Relaxed crystal structures

Ba2HOBr (Cmme), relaxed in r2SCAN+rVV10:
{"group": "Cmme", "cell": {"a": 6.175, "b": 13.716, "c": 6.072}, "sites": [["Ba", "8m", 0, 0.0977, 0.2257], ["O", "4a", 0.25, 0, 0], ["H", "4b", 0.25, 0, 0.5], ["Br", "4g", 0, 0.25, 0.7487]]}

Ba3ZrTi2O9 (Cm), relaxed in r2SCAN+rVV10:
{"group": "Cm", "cell": {"a": 9.934, "b": 5.726, "c": 7.025, "beta": 89.91}, "sites": [["Ba", "2a", 0, 0, 0.5], ["Ba", "2a", 0.3324, 0, 0.8277], ["Ba", "2a", 0.6656, 0, 0.172], ["Zr", "2a", 0.0007, 0, -0.0003], ["Ti", "2a", 0.3357, 0, 0.3368], ["Ti", "2a", 0.6697, 0, 0.6624], ["O", "2a", 0.1674, 0, 0.1743], ["O", "4b", 0.9095, 0.2578, 0.1739], ["O", "2a", 0.824, 0, 0.8265], ["O", "4b", 0.0816, 0.258, 0.8262], ["O", "2a", 0.4926, 0, 0.4974], ["O", "4b", 0.245, 0.2525, 0.5015]]}

Ba3ZrTi2O9 (Cm), relaxed in r2SCAN:
{"group": "Cm", "cell": {"a": 9.99, "b": 5.744, "c": 7.052, "beta": 89.8}, "sites": [["Ba", "2a", 0, 0, 0.5], ["Ba", "2a", 0.3319, 0, 0.8266], ["Ba", "2a", 0.6649, 0, 0.1724], ["Zr", "2a", 0.0011, 0, -0.0008], ["Ti", "2a", 0.3366, 0, 0.3348], ["Ti", "2a", 0.6715, 0, 0.6629], ["O", "2a", 0.1642, 0, 0.1744], ["O", "4b", 0.9067, 0.2578, 0.174], ["O", "2a", 0.8219, 0, 0.827], ["O", "4b", 0.079, 0.2578, 0.827], ["O", "2a", 0.4879, 0, 0.4956], ["O", "4b", 0.2418, 0.2543, 0.503]]}

Ba4Ti3SnO12 (Cm), no spin, relaxed in r2SCAN+rVV10:
{"group": "Cm", "cell": {"a": 9.867, "b": 5.68, "c": 9.86, "beta": 70.35}, "sites": [["Ba", "2a", 0.624, 0, 0.128], ["Ba", "2a", 0.8765, 0, 0.3781], ["Ba", "2a", 0.1287, 0, 0.6225], ["Ba", "2a", 0.3763, 0, 0.8719], ["Sn", "2a", 0.0014, 0, 0.0001], ["Ti", "2a", 0.2539, 0, 0.2517], ["Ti", "2a", 0.5083, 0, 0.4998], ["Ti", "2a", 0.7566, 0, 0.748], ["O", "2a", 0.1254, 0, 0.1304], ["O", "4b", 0.8692, 0.2551, 0.1294], ["O", "2a", 0.3685, 0, 0.3741], ["O", "4b", 0.1204, 0.2533, 0.3777], ["O", "2a", 0.6203, 0, 0.6218], ["O", "4b", 0.3719, 0.2527, 0.625], ["O", "2a", 0.8716, 0, 0.8713], ["O", "4b", 0.1266, 0.2569, 0.8706]]}

Ba4Ti3SnO12 (Cm), relaxed in r2SCAN+rVV10:
{"group": "Cm", "cell": {"a": 9.867, "b": 5.68, "c": 9.86, "beta": 70.35}, "sites": [["Ba", "2a", 0.624, 0, 0.128], ["Ba", "2a", 0.8766, 0, 0.3781], ["Ba", "2a", 0.1287, 0, 0.6225], ["Ba", "2a", 0.3763, 0, 0.8719], ["Sn", "2a", 0.0014, 0, 0.0001], ["Ti", "2a", 0.2539, 0, 0.2517], ["Ti", "2a", 0.5083, 0, 0.4998], ["Ti", "2a", 0.7566, 0, 0.748], ["O", "2a", 0.1254, 0, 0.1304], ["O", "4b", 0.8692, 0.2551, 0.1294], ["O", "2a", 0.3684, 0, 0.3741], ["O", "4b", 0.1204, 0.2533, 0.3777], ["O", "2a", 0.6203, 0, 0.6218], ["O", "4b", 0.3719, 0.2527, 0.6251], ["O", "2a", 0.8716, 0, 0.8713], ["O", "4b", 0.1266, 0.2569, 0.8706]]}

BaTiO3 (Cmc21), relaxed in r2SCAN+rVV10:
{"group": "Cmc2_1", "cell": {"a": 5.708, "b": 9.92, "c": 13.935}, "sites": [["Ba", "4a", 0, 0.0002, 0], ["Ba", "4a", 0, 0.3263, 0.1531], ["Ba", "4a", 0, 0.3402, 0.8466], ["Ti", "4a", 0, 0.0131, 0.7505], ["Ti", "4a", 0, 0.3223, 0.4043], ["Ti", "4a", 0, 0.3453, 0.5968], ["O", "4a", 0, 0.1649, 0.6683], ["O", "4a", 0, 0.1657, 0.3301], ["O", "4a", 0, 0.4842, 0.5022], ["O", "8b", 0.2246, 0.2595, 0.4978], ["O", "8b", 0.2467, 0.0829, 0.8298], ["O", "8b", 0.249, 0.0823, 0.1689]]}

BaTiO3 (P63/mmc), no spin, relaxed in r2SCAN+rVV10:
{"group": "P6_3/mmc", "cell": {"a": 5.707, "c": 13.914}, "sites": [["Ba", "2b", 0, 0, 0.25], ["Ba", "4f", "1/3", "2/3", 0.097], ["Ti", "2a", 0, 0, 0], ["Ti", "4f", "1/3", "2/3", 0.6536], ["O", "6h", 0.5173, 0.0346, 0.25], ["O", "12k", 0.1652, 0.3304, 0.5806]]}

Ba6HfTi5O18 (Amm2), relaxed in r2SCAN+rVV10:
{"group": "Amm2", "cell": {"a": 23.854, "b": 5.746, "c": 5.777}, "sites": [["Ba", "4c", 0.0879, 0, 0], ["Ba", "4c", 0.2529, 0, 0.005], ["Ba", "4c", 0.4176, 0, 0.005], ["Hf", "2a", 0, 0, 0.4947], ["Ti", "2b", 0.5, 0, 0.5211], ["Ti", "4c", 0.1704, 0, 0.5206], ["Ti", "4c", 0.3353, 0, 0.5211], ["O", "4c", 0.0887, 0, 0.4873], ["O", "4c", 0.2529, 0, 0.4844], ["O", "4c", 0.4176, 0, 0.4844], ["O", "4d", 0, 0.2497, 0.7438], ["O", "4e", 0.5, 0.242, 0.7329], ["O", "8f", 0.1703, 0.2426, 0.7329], ["O", "8f", 0.3353, 0.2421, 0.7329]]}

Ba4Ti3GeO12 (Amm2), no spin, relaxed in r2SCAN+rVV10:
{"group": "Amm2", "cell": {"a": 15.737, "b": 5.647, "c": 5.659}, "sites": [["Ba", "4c", 0.1265, 0, 0], ["Ba", "4c", 0.3789, 0, 0.0031], ["Ti", "2a", 0, 0, 0.487], ["Ti", "4c", 0.2523, 0, 0.4874], ["Ge", "2b", 0.5, 0, 0.5023], ["O", "4c", 0.1265, 0, 0.5115], ["O", "4c", 0.3802, 0, 0.5094], ["O", "4d", 0, 0.2459, 0.2654], ["O", "4e", 0.5, 0.2485, 0.2579], ["O", "8f", 0.2518, 0.2458, 0.2661]]}

Ba6Ti5GeO18 (Amm2), relaxed in r2SCAN+rVV10:
{"group": "Amm2", "cell": {"a": 23.659, "b": 5.658, "c": 5.673}, "sites": [["Ba", "4c", 0.084, 0, 0], ["Ba", "4c", 0.252, 0, 0.0004], ["Ba", "4c", 0.4196, 0, 0.0034], ["Ti", "2a", 0, 0, 0.4868], ["Ti", "4c", 0.1679, 0, 0.4868], ["Ti", "4c", 0.3355, 0, 0.4873], ["Ge", "2b", 0.5, 0, 0.5013], ["O", "4c", 0.084, 0, 0.513], ["O", "4c", 0.252, 0, 0.5129], ["O", "4c", 0.4204, 0, 0.5108], ["O", "4d", 0, 0.2454, 0.2663], ["O", "4e", 0.5, 0.2479, 0.2595], ["O", "8f", 0.1679, 0.2454, 0.2664], ["O", "8f", 0.3352, 0.2453, 0.2673]]}

LiBa4Nb3O12 (P63mc), relaxed in r2SCAN+rVV10:
{"group": "P6_3mc", "cell": {"a": 5.784, "c": 19.041}, "sites": [["Ba", "2b", "1/3", "2/3", 0.005], ["Ba", "2b", "1/3", "2/3", 0.6112], ["Ba", "2a", 0, 0, 0.2526], ["Ba", "2b", "1/3", "2/3", 0.3837], ["Li", "2a", 0, 0, 0.0885], ["Nb", "2b", "1/3", "2/3", 0.1867], ["Nb", "2b", "1/3", "2/3", 0.8147], ["Nb", "2a", 0, 0, 0.4462], ["O", "6c", 0.8404, 0.1596, -0.0023], ["O", "6c", 0.1728, 0.8272, 0.1356], ["O", "6c", 0.5013, 0.4987, 0.2573], ["O", "6c", 0.8306, 0.1694, 0.3759]]}

Ba4Ti3SnO12 (R3m), relaxed in r2SCAN+rVV10:
{"group": "R3m", "cell": {"a": 11.402, "c": 6.996}, "sites": [["Ba", "3a", 0, 0, 0.5], ["Ba", "9b", 0.5003, 0.4997, 0.502], ["Sn", "3a", 0, 0, -0.0038], ["Ti", "9b", 0.4962, 0.5038, 0.0138], ["O", "9b", 0.086, 0.914, 0.164], ["O", "9b", 0.915, 0.085, 0.8222], ["O", "18c", 0.5812, 0.9186, 0.157]]}

Ba4Ti3SnO12 (P63mc), relaxed in r2SCAN+rVV10:
{"group": "P6_3mc", "cell": {"a": 5.735, "c": 18.73}, "sites": [["Ba", "2b", "1/3", "2/3", 0], ["Ba", "2b", "1/3", "2/3", 0.6148], ["Ba", "2a", 0, 0, 0.252], ["Ba", "2b", "1/3", "2/3", 0.3872], ["Ti", "2a", 0, 0, 0.0706], ["Sn", "2b", "1/3", "2/3", 0.1918], ["Ti", "2b", "1/3", "2/3", 0.8108], ["Ti", "2a", 0, 0, 0.428], ["O", "6c", 0.8507, 0.1493, 0.0018], ["O", "6c", 0.1646, 0.8354, 0.128], ["O", "6c", 0.504, 0.496, 0.2552], ["O", "6c", 0.8327, 0.1673, 0.3758]]}
